Relaxed structures from a DFT study of a Si dangling bond (backed by two Si and one Ge) near the interface of nitrided SiO2 on Si0.75Ge0.25(110) strained to Si

They can include metastable forms and reference structures, such as a clean host or a free molecule. Learned potentials proposed many of the starting structures, and made any amorphous part.

A reaction's end (Ge24H5N8O68Si131, net moment 1 μB), relaxed in r2SCAN:
236
Lattice="10.8886 0 0 0 11.5491 0 -0.7137 -0.4219 31.6983" pbc="T T T"
Si 1.347 7.774 0.514
Si 2.522 5.642 0.675
Si 7.763 1.774 0.863
Si 7.961 5.513 0.921
Si 6.687 7.491 0.897
Si 2.812 9.543 0.878
Si 6.546 11.345 0.921
Si 7.957 9.455 1.013
Si 1.239 11.349 0.983
Si 2.341 1.886 1.075
Si 6.515 3.698 1.142
Si 1.07 3.857 1.094
Ge 10.793 7.608 2.609
Si 9.315 1.782 2.712
Si 3.78 5.724 2.737
Si 9.316 5.697 2.824
Si 3.785 1.746 2.933
Si 10.594 3.758 2.944
Ge 5.307 7.537 2.857
Si 3.958 9.501 2.89
Si 9.343 9.514 2.889
Si 5.225 11.43 2.872
Si 10.716 11.417 2.882
Ge 5.1 3.744 2.994
Si 7.949 1.809 4.675
Si 2.496 5.677 4.717
Si 1.131 7.571 4.718
Si 1.143 3.759 4.798
Si 6.623 3.753 4.828
Si 7.984 5.683 4.781
Si 6.604 7.555 4.849
Ge 2.518 9.497 4.797
Ge 7.97 9.505 4.84
Si 1.093 11.41 4.848
Si 6.588 11.46 4.784
Ge 2.467 1.786 4.885
Ge 9.283 1.79 6.682
Si 3.886 5.66 6.655
Si 9.323 5.697 6.712
Si 10.683 7.601 6.689
Ge 3.911 1.816 6.831
Si 5.285 3.766 6.754
Ge 10.7 3.762 6.763
Si 5.235 7.584 6.753
Si 3.899 9.51 6.76
Si 9.315 9.497 6.806
Si 5.28 11.412 6.756
Si 10.66 11.399 6.763
Ge 2.525 5.667 8.637
Si 1.143 7.613 8.638
Ge 1.153 -0.117 8.71
Si 7.945 1.802 8.675
Si 1.16 3.716 8.725
Si 6.599 3.721 8.684
Ge 7.958 5.676 8.67
Si 6.569 7.612 8.701
Si 2.542 9.491 8.684
Si 7.964 9.506 8.731
Si 6.613 11.424 8.7
Si 2.524 1.828 8.77
Si 9.31 1.799 10.606
Si -0.184 3.691 10.643
Ge 5.232 3.741 10.639
Si 3.884 5.698 10.597
Si -0.166 7.637 10.616
Si 5.237 7.6 10.637
Si 3.846 9.479 10.643
Si -0.216 -0.114 10.669
Ge 5.228 -0.125 10.674
Si 3.838 1.812 10.704
Ge 9.371 5.671 10.653
Si 9.326 9.517 10.656
Si 7.948 1.799 12.527
Ge 2.49 5.678 12.53
Si 1.169 -0.121 12.579
Si 1.147 3.697 12.576
Si 6.601 3.698 12.584
Ge 7.942 5.67 12.631
Si 1.124 7.638 12.587
Si 6.561 7.607 12.578
Si 2.531 9.52 12.592
Ge 7.973 9.517 12.641
Si 6.588 -0.09 12.658
Si 2.527 1.789 12.658
Ge 9.284 1.806 14.497
Si 5.239 3.673 14.483
Si -0.238 3.752 14.466
Ge 3.943 5.665 14.484
Si -0.217 7.602 14.537
Si 5.271 7.651 14.524
Si 3.909 9.56 14.516
Ge -0.172 -0.145 14.554
Si 5.296 -0.111 14.648
Si 3.869 1.771 14.621
Si 9.337 5.677 14.569
Si 9.315 9.499 14.631
Si 1.126 3.746 16.337
Si 6.535 3.701 16.405
Si 2.519 5.609 16.367
Ge 1.279 7.621 16.407
Si 6.664 7.67 16.423
Si 2.594 9.591 16.45
Si 2.424 1.825 16.512
Ge 7.925 1.793 16.535
Ge 7.911 5.65 16.505
Si 1.12 -0.131 16.559
Si 8.071 9.524 16.641
Si 6.579 -0.192 16.686
Si 3.927 5.648 18.192
Si 5.226 7.571 18.224
Si 5.215 3.722 18.312
Si -0.137 3.809 18.284
Si 9.433 5.718 18.319
Si 9.417 1.898 18.358
Si -0.006 7.517 18.373
Si -0.242 -0.067 18.527
Si 3.728 1.803 18.456
Si 3.797 9.382 18.46
Si 5.046 -0.098 18.561
Si 9.481 9.388 18.604
O 0.965 3.986 19.513
O 6.34 4.001 19.525
O 2.735 8.911 19.649
O 3.192 5.854 19.653
O 5.975 7.461 19.685
O 0.713 0.222 19.835
O 9.055 5.94 19.935
H 8.219 0.34 20.023
N 0.646 7.101 19.985
O 8.636 8.999 19.977
O 5.569 0.399 20.097
N 3.131 1.452 20.118
H 7.898 11.24 20.187
Si 1.849 8.079 20.75
Si 1.64 1.059 20.852
Si 10.281 6.348 20.961
Si 4.584 1.307 21.06
Si 1.046 3.921 21.14
Si 6.004 4.044 21.121
Si 3.443 5.69 21.248
O 4.951 2.856 21.34
Si 5.921 7.143 21.266
O 0.869 2.35 21.494
N 5.191 5.555 21.535
Si 8.547 8.461 21.512
O 1.106 9.251 21.601
O 2.511 4.427 21.664
N -0.225 4.889 21.811
O 7.424 7.326 21.76
O 7.339 3.568 21.926
N 2.82 7.172 21.911
O 9.841 7.576 21.939
O 1.998 0.129 22.112
O 5.138 8.311 22.083
O 8.293 9.78 22.391
O 4.649 0.673 22.538
O 8.263 0.922 22.595
Si 1.707 10.232 22.729
Si 7.808 2.442 23.026
Si 3.806 8.139 22.991
O 3.08 9.556 23.265
Si 10.015 4.519 23.38
Si 8.043 11.031 23.366
O 9.176 3.123 23.597
Si 5.504 0.773 23.91
O 8.997 5.679 23.862
O 0.655 10.424 23.906
O 6.526 11.057 23.949
O 6.47 2.123 23.953
O 0.491 4.483 24.268
O 4.237 7.577 24.453
O 9.044 10.831 24.61
O 6.758 6.863 24.727
O 4.41 0.689 25.111
Si -0.337 10.622 25.135
Si 8.17 6.183 25.165
Si 5.337 6.989 25.493
Si 0.936 5.196 25.64
O 0.804 6.831 25.604
O 4.831 5.527 25.907
O 9.057 7.327 25.88
O 0.047 0.414 25.961
O 2.401 4.644 26.056
H 7.89 5.061 26.069
O -0.18 9.316 26.087
Si -0.353 7.729 26.364
Si 4.136 -0.067 26.517
O 4.96 10.114 26.505
O -0.232 4.768 26.682
Si 3.84 4.69 26.836
O 5.552 7.741 26.925
O 2.607 11.074 26.922
O 4.651 3.295 27.049
Si -0.434 0.81 27.454
O 8.966 0.171 27.603
Si 5.621 9.186 27.639
O 4.734 0.813 27.724
O -0.439 2.392 27.7
O 7.144 9.688 27.853
O -0.256 7.443 27.955
Si -0.177 3.941 28.052
Si 4.848 2.299 28.314
O 3.59 5.33 28.31
Si 1.895 10.742 28.356
O 0.61 0.151 28.511
O 1.496 9.196 28.612
Si 8.206 10.666 28.566
O 1.279 4.173 28.692
O 9.619 4.547 29.078
O 4.81 9.232 29.072
O 6.204 2.29 29.197
Si 0.708 7.881 29.172
O 9.35 9.731 29.221
O 3.634 2.701 29.286
Si 2.332 5.223 29.337
O 1.782 6.724 29.466
O 2.961 11.062 29.55
O 7.444 -0.01 29.692
O 8.609 2.389 29.979
Si 7.267 1.527 30.186
Si 4.002 10.02 30.256
Si 9.141 3.838 30.448
H 2.701 0.977 30.73
N -0.098 8.031 30.7
Si 3.431 3.099 30.839
Si 9.678 9.347 30.752
N 2.652 4.648 30.923
O 8.089 4.799 31.212
O 4.978 10.903 31.191
O 3.13 9.073 31.253
N 2.618 1.733 31.404
O -0.498 3.502 31.391
H 5.074 7.108 31.406
O 8.287 8.94 31.441
O 4.881 3.341 31.489
O -0.566 10.667 31.454

A reaction's end (Ge24H5N8O68Si131, net moment 1 μB), relaxed in r2SCAN:
236
Lattice="10.8886 0 0 0 11.5491 0 -0.7137 -0.4219 31.6983" pbc="T T T"
Si 1.347 7.773 0.507
Si 2.52 5.64 0.672
Si 7.76 1.772 0.862
Si 7.958 5.511 0.918
Si 6.684 7.49 0.895
Si 2.809 9.542 0.875
Si 6.543 11.343 0.917
Si 7.956 9.453 1.009
Si 1.236 11.348 0.983
Si 2.337 1.884 1.075
Si 6.511 3.696 1.139
Si 1.066 3.856 1.092
Ge 10.79 7.607 2.605
Si 9.311 1.781 2.712
Si 3.777 5.723 2.734
Si 9.312 5.697 2.822
Si 3.782 1.745 2.932
Si 10.59 3.757 2.942
Ge 5.304 7.536 2.856
Si 3.954 9.499 2.888
Si 9.339 9.512 2.888
Si 5.222 11.429 2.869
Si 10.712 11.416 2.882
Ge 5.097 3.743 2.993
Si 7.945 1.808 4.677
Si 2.492 5.676 4.715
Si 1.127 7.57 4.717
Si 1.138 3.758 4.796
Si 6.618 3.753 4.828
Si 7.979 5.683 4.78
Si 6.599 7.555 4.849
Ge 2.514 9.496 4.796
Ge 7.965 9.504 4.839
Si 1.089 11.409 4.849
Si 6.583 11.459 4.783
Ge 2.463 1.786 4.884
Ge 9.278 1.79 6.684
Si 3.88 5.66 6.655
Si 9.319 5.697 6.712
Si 10.679 7.601 6.688
Ge 3.905 1.816 6.832
Si 5.279 3.765 6.754
Ge 10.695 3.761 6.762
Si 5.229 7.584 6.753
Si 3.893 9.51 6.762
Si 9.31 9.497 6.805
Si 5.274 11.412 6.756
Si 10.655 11.398 6.765
Ge 2.519 5.666 8.637
Si 1.136 7.612 8.64
Ge 1.146 -0.117 8.714
Si 7.939 1.801 8.678
Si 1.152 3.716 8.726
Si 6.593 3.72 8.685
Ge 7.952 5.675 8.67
Si 6.563 7.612 8.702
Si 2.535 9.491 8.688
Si 7.958 9.505 8.73
Si 6.606 11.423 8.7
Si 2.517 1.828 8.772
Si 9.3 1.798 10.612
Si -0.193 3.691 10.643
Ge 5.228 3.741 10.641
Si 3.879 5.698 10.597
Si -0.175 7.637 10.617
Si 5.231 7.6 10.639
Si 3.841 9.479 10.648
Si -0.225 -0.114 10.674
Ge 5.223 -0.125 10.675
Si 3.833 1.811 10.707
Ge 9.361 5.672 10.656
Si 9.317 9.517 10.657
Si 7.941 1.799 12.538
Ge 2.482 5.679 12.526
Si 1.162 -0.12 12.584
Si 1.141 3.696 12.572
Si 6.592 3.697 12.59
Ge 7.93 5.672 12.637
Si 1.119 7.639 12.586
Si 6.545 7.611 12.587
Si 2.524 9.522 12.598
Ge 7.963 9.517 12.642
Si 6.58 -0.091 12.66
Si 2.52 1.788 12.661
Ge 9.287 1.804 14.501
Si 5.222 3.671 14.484
Si -0.237 3.751 14.462
Ge 3.931 5.663 14.481
Si -0.218 7.602 14.537
Si 5.246 7.656 14.531
Si 3.881 9.571 14.538
Ge -0.169 -0.146 14.567
Si 5.285 -0.111 14.65
Si 3.851 1.765 14.632
Si 9.338 5.676 14.567
Si 9.316 9.499 14.624
Si 1.13 3.737 16.333
Si 6.529 3.709 16.398
Si 2.516 5.604 16.368
Ge 1.286 7.621 16.402
Si 6.65 7.67 16.419
Si 2.406 1.801 16.535
Ge 7.928 1.808 16.522
Ge 7.907 5.656 16.498
Si 2.559 9.62 16.482
Si 1.047 -0.128 16.615
Si 8.06 9.523 16.622
Si 6.587 -0.182 16.677
Si 3.925 5.652 18.19
Si 5.22 7.577 18.225
Si 5.219 3.733 18.31
Si -0.124 3.819 18.269
Si 9.431 5.715 18.311
Si 9.321 1.984 18.44
Si 0.018 7.493 18.372
Si 3.757 1.799 18.454
Si 3.8 9.396 18.471
Si 5.085 -0.093 18.563
Si 9.449 9.309 18.578
Si -0.41 -0.039 18.721
O 0.975 4.004 19.501
O 6.337 4.025 19.526
H 8.433 2.17 19.62
O 0.844 0.238 19.749
O 3.199 5.857 19.656
O 5.964 7.455 19.688
O 2.752 8.91 19.666
H 9.35 -0.263 19.795
O 9.066 5.919 19.93
O 8.591 8.917 19.934
N 0.657 7.096 19.988
O 5.658 0.419 20.08
N 3.199 1.45 20.125
Si 1.7 1.057 20.832
Si 1.858 8.076 20.757
Si 10.29 6.333 20.958
Si 4.651 1.301 21.053
Si 1.061 3.915 21.126
Si 6.02 4.054 21.125
Si 3.449 5.686 21.251
Si 5.918 7.136 21.268
O 4.996 2.848 21.362
O 0.896 2.338 21.457
N 5.191 5.553 21.544
Si 8.538 8.434 21.488
O 1.111 9.248 21.607
O 2.523 4.417 21.658
N -0.212 4.875 21.806
O 7.422 7.298 21.765
O 7.364 3.591 21.924
N 2.825 7.166 21.918
O 9.84 7.564 21.926
O 2.025 0.124 22.099
O 5.145 8.308 22.087
O 8.3 9.774 22.337
O 4.688 0.646 22.522
O 8.253 0.913 22.52
Si 1.729 10.234 22.725
Si 7.826 2.432 22.995
Si 3.815 8.133 22.995
O 3.098 9.554 23.261
Si 8.058 11.026 23.311
Si 10.026 4.499 23.373
O 9.203 3.09 23.573
Si 5.533 0.756 23.899
O 6.5 2.107 23.938
O 8.998 5.65 23.856
O 0.696 10.435 23.914
O 6.557 11.041 23.934
O 0.498 4.473 24.267
O 4.243 7.571 24.457
O 9.074 10.844 24.547
O 6.761 6.845 24.723
O 4.438 0.676 25.099
Si -0.326 10.626 25.116
Si 8.174 6.163 25.158
Si 5.345 6.979 25.493
Si 0.938 5.193 25.637
O 0.806 6.828 25.597
O 4.834 5.519 25.909
O 9.06 7.313 25.865
O 0.043 0.415 25.955
O 2.403 4.642 26.055
H 7.895 5.046 26.068
O -0.193 9.315 26.066
Si -0.354 7.728 26.351
Si 4.146 -0.073 26.506
O 4.961 10.103 26.502
O -0.231 4.767 26.679
Si 3.841 4.685 26.836
O 5.563 7.733 26.925
O 2.613 11.077 26.91
O 4.648 3.288 27.047
Si -0.436 0.808 27.448
O 8.965 0.167 27.597
Si 5.623 9.178 27.638
O 4.742 0.807 27.715
O -0.442 2.389 27.696
O -0.258 7.449 27.944
O 7.144 9.685 27.852
Si -0.178 3.938 28.049
Si 4.847 2.291 28.311
O 3.591 5.323 28.31
Si 1.899 10.741 28.344
O 0.613 0.148 28.501
O 1.5 9.195 28.599
Si 8.207 10.665 28.563
O 1.278 4.167 28.689
O 9.618 4.546 29.075
O 4.811 9.225 29.07
O 6.202 2.286 29.196
Si 0.708 7.882 29.161
O 9.351 9.732 29.218
O 3.633 2.69 29.283
Si 2.329 5.219 29.333
O 1.778 6.721 29.455
O 2.964 11.06 29.54
O 7.446 -0.012 29.69
O 8.607 2.388 29.976
Si 7.266 1.525 30.185
Si 4.002 10.018 30.251
Si 9.139 3.837 30.445
H 2.695 0.974 30.727
N -0.096 8.032 30.692
Si 9.679 9.345 30.749
Si 3.427 3.094 30.835
N 2.649 4.644 30.919
O 8.088 4.798 31.209
O 3.126 9.074 31.249
O 4.977 10.901 31.186
N 2.614 1.729 31.402
O -0.5 3.502 31.389
H 5.07 7.107 31.406
O 8.288 8.935 31.439
O 4.876 3.338 31.487
O -0.568 10.665 31.453

A reaction's end (Ge24H5N8O68Si131, net moment 1 μB), relaxed in r2SCAN:
236
Lattice="10.8886 0 0 0 11.5491 0 -0.7137 -0.4219 31.6983" pbc="T T T"
Si 1.346 7.771 0.512
Si 2.522 5.639 0.674
Si 7.763 1.772 0.861
Si 7.96 5.511 0.922
Si 6.687 7.489 0.896
Si 2.811 9.539 0.876
Si 6.546 11.343 0.919
Si 7.957 9.453 1.012
Si 1.239 11.346 0.979
Si 2.341 1.882 1.074
Si 6.515 3.696 1.14
Si 1.07 3.853 1.093
Ge 10.793 7.606 2.607
Si 9.316 1.78 2.708
Si 3.779 5.721 2.735
Si 9.317 5.695 2.823
Si 3.785 1.743 2.932
Si 10.595 3.755 2.943
Ge 5.307 7.535 2.856
Si 3.957 9.498 2.887
Si 9.344 9.511 2.888
Si 5.225 11.427 2.87
Si 10.717 11.415 2.88
Ge 5.099 3.741 2.992
Si 7.95 1.806 4.67
Si 2.497 5.675 4.715
Si 1.132 7.568 4.717
Si 1.144 3.757 4.796
Si 6.624 3.751 4.825
Si 7.984 5.681 4.779
Si 6.604 7.553 4.847
Ge 2.519 9.494 4.795
Ge 7.971 9.502 4.838
Si 1.094 11.407 4.846
Si 6.588 11.458 4.781
Ge 2.468 1.784 4.883
Ge 9.285 1.788 6.674
Si 3.887 5.658 6.653
Si 9.325 5.695 6.71
Si 10.684 7.599 6.687
Ge 3.912 1.814 6.829
Si 5.285 3.764 6.751
Ge 10.702 3.759 6.761
Si 5.237 7.582 6.751
Si 3.9 9.508 6.757
Si 9.317 9.495 6.803
Si 5.281 11.41 6.753
Si 10.662 11.396 6.761
Ge 2.527 5.665 8.634
Si 1.144 7.61 8.636
Si 7.947 1.8 8.664
Si 1.162 3.715 8.723
Si 6.601 3.719 8.682
Ge 7.959 5.673 8.668
Si 6.571 7.611 8.699
Si 2.543 9.489 8.681
Si 7.965 9.504 8.728
Ge 1.155 11.43 8.709
Si 6.614 11.421 8.695
Si 2.526 1.826 8.768
Si 9.312 1.797 10.591
Si -0.181 3.689 10.64
Ge 5.235 3.74 10.638
Si 3.887 5.697 10.593
Si -0.166 7.634 10.614
Si 5.24 7.598 10.636
Si 3.849 9.476 10.639
Si -0.214 -0.116 10.668
Ge 5.229 -0.128 10.668
Si 3.841 1.81 10.702
Ge 9.372 5.668 10.652
Si 9.328 9.515 10.653
Si 7.948 1.798 12.505
Ge 2.492 5.678 12.524
Si 1.173 -0.123 12.579
Si 6.591 -0.093 12.649
Si 1.151 3.696 12.574
Si 6.602 3.697 12.585
Ge 7.946 5.668 12.632
Si 1.126 7.635 12.584
Si 6.564 7.605 12.578
Si 2.532 9.516 12.588
Ge 7.976 9.516 12.639
Si 2.53 1.788 12.656
Ge 9.292 1.805 14.462
Si 5.236 3.675 14.484
Si -0.23 3.751 14.466
Ge 3.941 5.666 14.481
Si -0.209 7.6 14.538
Si 5.275 7.649 14.524
Si 3.907 9.555 14.513
Ge -0.166 -0.146 14.556
Si 5.293 -0.117 14.636
Si 3.87 1.768 14.619
Si 9.344 5.675 14.569
Si 9.324 9.496 14.628
Si 1.13 3.744 16.345
Si 6.536 3.704 16.404
Si 2.522 5.609 16.368
Ge 1.282 7.624 16.416
Si 6.671 7.67 16.423
Si 2.431 1.822 16.517
Ge 7.911 1.785 16.473
Ge 7.918 5.648 16.507
Si 2.597 9.597 16.453
Si 1.119 -0.13 16.57
Si 8.084 9.522 16.639
Si 6.585 -0.203 16.663
Si 3.938 5.649 18.188
Si 5.228 7.578 18.221
Si 9.387 1.871 18.287
Si 5.231 3.724 18.324
Si -0.149 3.784 18.282
Si 9.438 5.708 18.325
Si 3.755 1.794 18.448
Si -0.012 7.517 18.381
Si -0.246 -0.059 18.543
Si 3.805 9.394 18.462
Si 5.087 -0.094 18.557
Si 9.48 9.396 18.618
O 0.937 3.939 19.53
O 6.348 4.002 19.548
O 3.189 5.862 19.642
O 2.733 8.925 19.646
O 5.973 7.473 19.685
O 0.693 0.286 19.85
O 9.06 5.932 19.942
N 0.649 7.101 19.99
O 8.625 9.058 19.996
O 5.645 0.424 20.079
N 3.17 1.416 20.108
H 9.125 2.664 20.706
Si 1.848 8.089 20.747
Si 1.679 1.065 20.862
Si 4.627 1.298 21.049
Si 10.283 6.349 20.97
H 9.597 2.254 21.107
Si 5.987 4.056 21.14
Si 1.058 3.924 21.156
Si 3.443 5.711 21.239
O 4.942 2.857 21.344
Si 5.919 7.157 21.266
N 5.183 5.572 21.534
Si 8.543 8.478 21.518
O 0.957 2.358 21.555
O 1.102 9.257 21.6
O 2.519 4.45 21.66
N -0.216 4.893 21.826
O 7.424 7.335 21.755
N 2.821 7.187 21.904
O 9.837 7.586 21.933
O 7.297 3.6 21.99
O 2.031 0.114 22.106
O 5.137 8.324 22.088
O 8.287 9.776 22.424
O 4.688 0.652 22.522
O 8.219 0.916 22.608
Si 1.706 10.232 22.733
Si 3.806 8.143 22.994
Si 7.786 2.445 23.053
O 3.067 9.549 23.285
Si 10.013 4.513 23.39
Si 8.026 11.027 23.391
O 9.166 3.118 23.61
Si 5.497 0.761 23.921
O 9 5.679 23.867
O 0.641 10.447 23.895
O 6.456 2.115 23.988
O 6.516 11.043 23.991
O 0.487 4.467 24.279
O 4.237 7.57 24.451
O 9.04 10.848 24.629
O 6.759 6.862 24.726
O 4.38 0.678 25.101
Si -0.336 10.631 25.137
Si 8.172 6.186 25.167
Si 5.339 6.986 25.492
Si 0.936 5.193 25.643
O 0.803 6.828 25.597
O 4.834 5.525 25.908
O 9.058 7.336 25.877
O 0.053 0.417 25.97
O 2.402 4.645 26.058
H 7.893 5.068 26.076
O -0.169 9.317 26.078
Si -0.349 7.732 26.358
Si 4.121 -0.072 26.513
O 4.947 10.11 26.503
O -0.232 4.773 26.689
Si 3.842 4.69 26.837
O 5.554 7.741 26.924
O 2.595 11.071 26.925
O 4.65 3.294 27.047
Si -0.434 0.813 27.46
O 8.967 0.172 27.605
Si 5.617 9.187 27.636
O 4.727 0.811 27.715
O -0.44 2.394 27.704
O 7.139 9.695 27.846
O -0.252 7.444 27.949
Si -0.176 3.943 28.057
Si 4.844 2.294 28.31
O 3.593 5.329 28.311
Si 1.889 10.742 28.363
O 0.607 0.153 28.521
O 1.492 9.197 28.618
Si 8.205 10.666 28.564
O 1.281 4.171 28.694
O 9.622 4.55 29.084
O 4.81 9.23 29.071
O 6.2 2.281 29.192
Si 0.707 7.878 29.171
O 9.345 9.725 29.217
O 3.633 2.698 29.284
Si 2.335 5.222 29.338
O 1.783 6.722 29.465
O 2.961 11.062 29.551
O 7.445 -0.013 29.694
O 8.604 2.391 29.974
Si 7.265 1.525 30.184
Si 4.003 10.018 30.256
Si 9.14 3.836 30.45
H 2.705 0.976 30.73
N -0.102 8.026 30.698
Si 9.676 9.343 30.749
Si 3.432 3.097 30.838
N 2.654 4.647 30.923
O 8.089 4.798 31.213
O 4.979 10.901 31.19
O 3.13 9.07 31.252
N 2.621 1.732 31.404
O -0.501 3.494 31.392
H 5.074 7.105 31.405
O 8.285 8.937 31.44
O -0.566 10.663 31.45
O 4.884 3.339 31.485

A reaction's end (Ge24H5N8O68Si131, net moment 1 μB), relaxed in r2SCAN:
236
Lattice="10.8886 0 0 0 11.5491 0 -0.7137 -0.4219 31.6983" pbc="T T T"
Si 1.347 7.775 0.51
Si 2.52 5.643 0.674
Si 7.762 1.773 0.863
Si 7.961 5.511 0.922
Si 6.688 7.49 0.897
Si 2.812 9.542 0.877
Si 6.546 11.343 0.92
Si 7.958 9.454 1.014
Si 1.24 11.35 0.983
Si 2.341 1.885 1.076
Si 6.513 3.698 1.141
Si 1.069 3.857 1.094
Ge 10.793 7.609 2.608
Si 9.313 1.781 2.715
Si 3.78 5.723 2.736
Si 9.317 5.698 2.824
Si 3.784 1.745 2.934
Si 10.593 3.757 2.944
Ge 5.307 7.537 2.857
Si 3.957 9.5 2.89
Si 9.343 9.514 2.889
Si 5.225 11.43 2.871
Si 10.716 11.418 2.884
Ge 5.099 3.743 2.994
Si 7.949 1.808 4.681
Si 2.496 5.677 4.716
Si 1.132 7.571 4.718
Si 1.142 3.758 4.798
Si 6.623 3.753 4.829
Si 7.984 5.683 4.781
Si 6.604 7.555 4.849
Ge 2.518 9.497 4.798
Ge 7.97 9.504 4.84
Si 1.093 11.41 4.85
Si 6.587 11.46 4.784
Ge 2.467 1.786 4.886
Ge 9.282 1.79 6.692
Si 3.886 5.66 6.655
Si 9.324 5.698 6.712
Si 10.684 7.601 6.689
Ge 3.911 1.817 6.832
Si 5.285 3.765 6.755
Ge 10.7 3.762 6.764
Si 5.235 7.584 6.753
Si 3.899 9.511 6.762
Si 9.316 9.497 6.806
Si 5.28 11.413 6.756
Si 10.66 11.399 6.766
Ge 2.526 5.667 8.637
Si 1.144 7.613 8.638
Ge 1.153 -0.115 8.713
Si 7.946 1.802 8.69
Si 1.159 3.717 8.726
Si 6.599 3.721 8.686
Ge 7.957 5.676 8.67
Si 6.569 7.613 8.701
Si 2.543 9.493 8.687
Si 7.964 9.506 8.73
Si 6.613 11.424 8.7
Si 2.525 1.829 8.77
Si 9.307 1.8 10.63
Si -0.185 3.692 10.644
Ge 5.235 3.741 10.641
Si 3.885 5.698 10.598
Si -0.168 7.636 10.613
Si 5.237 7.602 10.639
Si 3.847 9.481 10.646
Si -0.217 -0.112 10.672
Ge 5.231 -0.123 10.674
Si 3.839 1.812 10.704
Ge 9.369 5.672 10.654
Si 9.328 9.518 10.653
Ge 2.491 5.68 12.528
Si 1.167 -0.119 12.581
Si 7.954 1.802 12.569
Si 1.148 3.697 12.573
Si 6.605 3.699 12.586
Ge 7.941 5.674 12.634
Si 1.119 7.635 12.584
Si 6.562 7.615 12.579
Si 2.523 9.517 12.591
Ge 7.978 9.521 12.637
Si 6.591 -0.09 12.657
Si 2.526 1.789 12.655
Si 5.238 3.673 14.477
Si -0.229 3.759 14.466
Ge 3.957 5.673 14.473
Si -0.22 7.604 14.535
Si 5.273 7.662 14.526
Si 3.885 9.558 14.521
Ge -0.176 -0.141 14.555
Si 5.283 -0.126 14.632
Si 3.875 1.765 14.61
Ge 9.291 1.817 14.554
Si 9.339 5.677 14.571
Si 9.313 9.502 14.632
Si 1.168 3.753 16.308
Si 6.524 3.701 16.402
Si 2.538 5.625 16.354
Ge 1.273 7.621 16.405
Si 6.669 7.672 16.424
Si 2.444 1.824 16.507
Ge 7.907 5.644 16.502
Si 2.566 9.609 16.462
Si 1.098 -0.101 16.567
Ge 7.902 1.794 16.569
Si 8.072 9.531 16.642
Si 6.553 -0.198 16.663
Si -0.077 3.818 18.243
Si 3.93 5.652 18.19
Si 5.223 7.576 18.218
Si 5.211 3.725 18.31
Si 9.424 5.675 18.319
Si -0.013 7.478 18.368
Si -0.249 -0.084 18.545
Si 3.741 1.798 18.458
Si 3.787 9.383 18.457
Si 5.05 -0.111 18.564
Si 9.493 9.361 18.601
Si 8.9 1.469 18.712
H 7.831 0.602 19.307
O 0.976 3.974 19.512
O 6.346 4.004 19.515
O 3.186 5.854 19.647
O 2.729 8.903 19.646
H 9.045 2.539 19.741
O 5.968 7.473 19.682
O 0.727 0.245 19.822
O 9.054 5.912 19.932
N 0.645 7.083 19.982
O 8.633 9.031 19.978
O 5.574 0.364 20.11
N 3.145 1.453 20.12
Si 1.844 8.07 20.746
Si 1.655 1.063 20.852
Si 10.278 6.335 20.958
Si 4.596 1.295 21.06
Si 1.055 3.918 21.142
Si 6.01 4.047 21.111
Si 3.445 5.69 21.242
O 4.975 2.844 21.33
Si 5.919 7.146 21.26
O 0.884 2.349 21.501
N 5.192 5.555 21.524
Si 8.547 8.464 21.502
O 1.1 9.242 21.596
O 2.52 4.424 21.662
O 7.425 7.326 21.746
N -0.22 4.881 21.81
O 7.347 3.585 21.921
N 2.819 7.168 21.907
O 9.836 7.568 21.925
O 2.001 0.119 22.104
O 5.137 8.307 22.087
O 8.302 9.769 22.399
O 4.642 0.677 22.545
O 8.238 0.916 22.529
Si 1.705 10.225 22.723
Si 7.811 2.437 22.999
Si 3.804 8.134 22.99
O 3.076 9.55 23.261
Si 8.041 11.039 23.34
Si 10.016 4.503 23.375
O 9.187 3.098 23.574
Si 5.509 0.775 23.908
O 6.483 2.119 23.942
O 8.989 5.657 23.855
O 0.656 10.422 23.901
O 6.529 11.057 23.937
O 0.487 4.476 24.27
O 4.231 7.57 24.452
O 9.05 10.884 24.585
O 6.752 6.849 24.718
O 4.424 0.694 25.117
Si -0.342 10.632 25.123
Si 8.162 6.166 25.157
Si 5.335 6.983 25.489
Si 0.931 5.197 25.639
O 0.795 6.832 25.597
O 4.829 5.523 25.909
O 9.048 7.311 25.873
O 0.057 0.412 25.962
O 2.398 4.648 26.054
H 7.881 5.045 26.061
O -0.212 9.317 26.067
Si -0.366 7.73 26.354
Si 4.142 -0.066 26.519
O 4.963 10.114 26.504
O -0.235 4.77 26.683
Si 3.836 4.688 26.835
O 5.556 7.74 26.919
O 2.611 11.078 26.922
O 4.643 3.29 27.047
Si -0.432 0.808 27.452
O 8.969 0.167 27.597
Si 5.623 9.183 27.636
O 4.74 0.81 27.73
O -0.442 2.39 27.695
O -0.264 7.453 27.947
O 7.146 9.685 27.852
Si -0.179 3.938 28.051
Si 4.848 2.298 28.315
O 3.587 5.327 28.31
Si 1.897 10.743 28.355
O 0.612 0.152 28.511
O 1.495 9.196 28.603
Si 8.207 10.667 28.562
O 1.278 4.165 28.69
O 9.619 4.547 29.078
O 4.811 9.228 29.069
O 6.205 2.296 29.197
Si 0.703 7.883 29.163
O 9.35 9.735 29.221
O 3.635 2.699 29.287
Si 2.327 5.22 29.334
O 1.771 6.719 29.455
O 2.962 11.059 29.55
O 7.442 -0.007 29.686
O 8.611 2.388 29.979
Si 7.266 1.529 30.184
Si 4.004 10.017 30.255
Si 9.141 3.838 30.449
H 2.706 0.976 30.733
N -0.098 8.034 30.696
Si 3.43 3.101 30.84
Si 9.678 9.348 30.752
N 2.648 4.648 30.921
O 8.089 4.798 31.212
O 4.981 10.899 31.189
O 3.131 9.07 31.252
N 2.621 1.733 31.406
O -0.497 3.503 31.391
H 5.076 7.105 31.406
O 8.287 8.94 31.441
O 4.88 3.348 31.489
O -0.567 10.668 31.455
